Relaxed surfaces of Ti2ZrO (Cc)

Miller indices refer to the conventional cell with roughly a = 9.2 Å, b = 5.3 Å, c = 5.8 Å, beta = 122.3°. A slab's termination, or an adsorbate's site, needn't be the most stable one. Unless it was free, the lattice is the bulk crystal's, which may come from another functional.

A (021) slab (20 O, 40 Ti and 20 Zr atoms), relaxed in r2SCAN with the first 24 atoms held:
80
Lattice="9.0095 0 0 2.8822 11.2384 0 0 0 26.9127" pbc="T T F"
Zr 5.997 2.332 11.292
Ti 9.048 2.474 11.343
Zr 7.438 7.951 11.292
Ti 10.49 8.093 11.343
O 8.915 4.351 12.265
O 10.356 9.97 12.265
Ti 1.571 0.714 13.237
Ti 3.012 6.333 13.237
Zr 7.529 0.682 13.384
Ti 4.455 0.801 13.406
Zr 8.97 6.301 13.384
Ti 5.896 6.421 13.406
O 5.942 2.247 13.539
O 7.383 7.866 13.539
Ti 7.428 3.697 13.561
Ti 8.869 9.316 13.561
Zr 1.492 3.652 13.674
Ti 4.544 3.794 13.726
Zr 2.933 9.272 13.674
Ti 5.985 9.414 13.726
O 2.969 0.052 14.648
O 4.41 5.671 14.648
Ti 6.075 2.034 15.619
Ti 7.517 7.654 15.619
O 10.173 7.248 7.746
Zr 10.057 9.151 8.507
Zr 8.641 3.542 8.622
O 7.173 5.24 8.572
O 8.708 10.901 8.61
Ti 5.713 3.875 8.748
Ti 8.794 6.48 8.845
Ti 7.224 9.5 8.773
Zr 1.389 1.015 8.927
Ti 2.651 3.597 8.905
Zr 2.806 6.603 8.867
Ti 4.544 1.161 9.045
Ti 4.047 9.274 8.958
Ti 7.412 0.946 9.088
Ti 5.936 6.77 9.059
O 4.357 3 9.935
O 5.804 8.63 9.899
Ti 7.44 4.976 10.886
Ti 8.893 10.62 10.894
Zr 4.379 4.954 11.022
Ti 1.336 5.123 10.952
Zr 5.84 10.582 11.011
Ti 2.821 10.729 11.005
O 2.848 6.536 11.139
O 1.413 0.921 11.166
Ti 4.359 7.928 11.245
Ti 2.917 2.31 11.25
Zr 3.038 2.019 15.748
Ti 8.959 2.099 15.83
Zr 4.453 7.612 15.781
Ti 10.377 7.76 15.801
O 1.432 3.555 15.885
O 2.884 9.203 15.934
Ti 2.881 5.041 15.966
Zr 7.448 10.568 16.042
Ti 4.377 10.671 16.016
Zr 5.983 4.965 16.058
Ti 9.033 5.098 16.123
Ti 10.497 10.732 16.163
O 7.466 1.388 17.059
O 8.912 7.01 17.058
Ti 1.493 3.327 17.951
Ti 4.436 3.405 18.049
Ti 3.068 8.943 18.011
Zr 7.466 3.335 18.117
Zr 8.91 8.951 18.143
Ti 3.07 0.782 18.244
Ti 5.911 0.779 18.164
Ti 7.372 6.373 18.16
Ti 5.904 9.05 18.209
Zr 10.604 6.273 18.315
Zr 9.075 0.73 18.467
O 5.931 4.911 18.465
Ti 4.622 6.526 18.491
O 7.39 10.547 18.465
O 4.462 8.274 19.235

A (021) slab (10 O, 20 Ti and 10 Zr atoms), relaxed in r2SCAN with the first 16 atoms held:
40
Lattice="5.8011 0 0 -2.2382 8.727 0 0 0 25.9409" pbc="T T F"
O 1.93 8.211 11.293
Ti 1.476 2 12.265
Ti 0.675 4.772 12.435
Zr 0.027 7.779 12.413
O -1.095 5.854 12.567
Ti 2.933 6.933 12.59
Zr 4.451 1.194 12.703
Ti 3.555 4.115 12.754
O 1.77 3.519 13.676
Ti -0.922 6.036 14.648
Ti 0.515 0.081 14.817
Zr -0.133 3.088 14.795
O 4.546 1.162 14.95
Ti 2.773 2.241 14.972
Zr 2.053 5.229 15.085
Ti 1.157 8.15 15.136
Ti 4.098 2.709 7.632
O 1.387 6.543 7.618
Zr 2.435 8.532 7.7
Ti 3.193 5.543 7.785
Zr 1.166 1.812 7.901
Ti 0.289 4.846 8.044
Ti -0.409 7.558 8.085
O 4.295 4.239 8.927
Ti 1.637 6.739 9.861
Ti 3.102 0.782 10.027
Zr 2.37 3.766 10
O 1.293 1.818 10.147
Ti -0.503 2.873 10.173
Ti 0.15 0.082 10.343
Zr -1.171 5.845 10.361
O -0.661 7.563 16.071
Ti 4.731 1.399 17.03
Ti 3.839 4.079 17.248
Ti 0.339 6.255 17.188
Zr 3.278 7.06 17.151
Zr 1.843 0.687 17.3
Ti 0.824 3.552 17.497
O 2.076 5.226 17.502
O 4.992 2.927 18.255

A (11-1) slab (12 O, 24 Ti and 12 Zr atoms), relaxed in r2SCAN with the first 20 atoms held:
48
Lattice="5.8011 0 0 0.3201 10.5237 0 0 0 26.8796" pbc="T T F"
Zr 4.451 0.175 11.477
Ti 1.476 1.092 11.452
Zr 4.611 5.437 11.477
Ti 1.637 6.354 11.452
Ti 3.555 2.756 12.845
Ti 3.715 8.018 12.845
Ti 0.675 3.487 12.858
Ti 0.835 8.748 12.858
O 1.77 1.808 13.397
O 1.93 7.07 13.397
O 4.706 4.391 13.466
O 4.866 9.653 13.466
Ti 2.773 0.081 13.974
Ti 2.933 5.343 13.974
Zr 5.668 0.916 14.2
Zr 5.828 6.178 14.2
Zr 2.053 2.694 15.428
Ti 4.879 3.611 15.403
Zr 2.213 7.956 15.428
Ti 5.039 8.873 15.403
Zr 1.141 2.879 7.601
Ti 4.076 3.44 7.852
Ti 0.152 0.339 8.992
Ti 3.075 1.059 8.977
Ti 0.299 5.447 8.97
Ti 3.168 6.144 8.99
O 4.516 9.878 9.307
O 1.437 7.112 9.353
O 4.313 4.559 9.49
O 1.3 1.9 9.56
Ti 5.48 8.113 9.952
Ti 5.329 2.824 10.116
Zr 2.562 8.895 10.078
Zr 2.389 3.672 10.299
Ti 1.169 5.231 16.751
Ti 4.106 5.996 16.758
Ti 3.954 0.688 16.887
Ti 1.315 10.494 16.89
O 2.307 6.896 17.336
O 5.165 4.323 17.352
O 2.107 1.621 17.537
O 5.328 9.567 17.523
Ti 0.377 2.644 17.758
Ti 0.555 7.825 17.812
Zr 3.305 3.415 18.106
Zr 3.508 8.521 18.173
Ti 2.431 5.896 19.081
Zr 5.389 5.409 19.263

A (100) slab (6 O, 12 Ti and 6 Zr atoms), relaxed in r2SCAN with the first 8 atoms held:
24
Lattice="5.448 0 0 0 5.7915 0 0 0 25.0902" pbc="T T F"
Ti 2.322 2.377 11.323
Ti 3.126 5.273 11.323
O 4.039 1.293 11.842
O 1.409 4.188 11.842
Zr 0.515 0.334 12.503
Zr 4.933 3.23 12.503
Ti 3.316 1.012 13.767
Ti 2.132 3.907 13.767
Ti 0.358 2.87 7.705
Ti 5.09 5.766 7.705
O 4.171 1.75 7.942
O 1.277 4.646 7.942
Zr 2.25 0.832 8.607
Zr 3.198 3.728 8.607
Ti 4.894 1.543 9.982
Ti 0.554 4.439 9.982
Ti 0.415 1.882 15.116
Ti 5.033 4.777 15.116
O 4.13 0.787 15.665
O 1.318 3.683 15.665
Zr 3.252 2.692 16.334
Zr 2.196 5.588 16.334
Ti 5.088 0.58 17.411
Ti 0.36 3.476 17.411
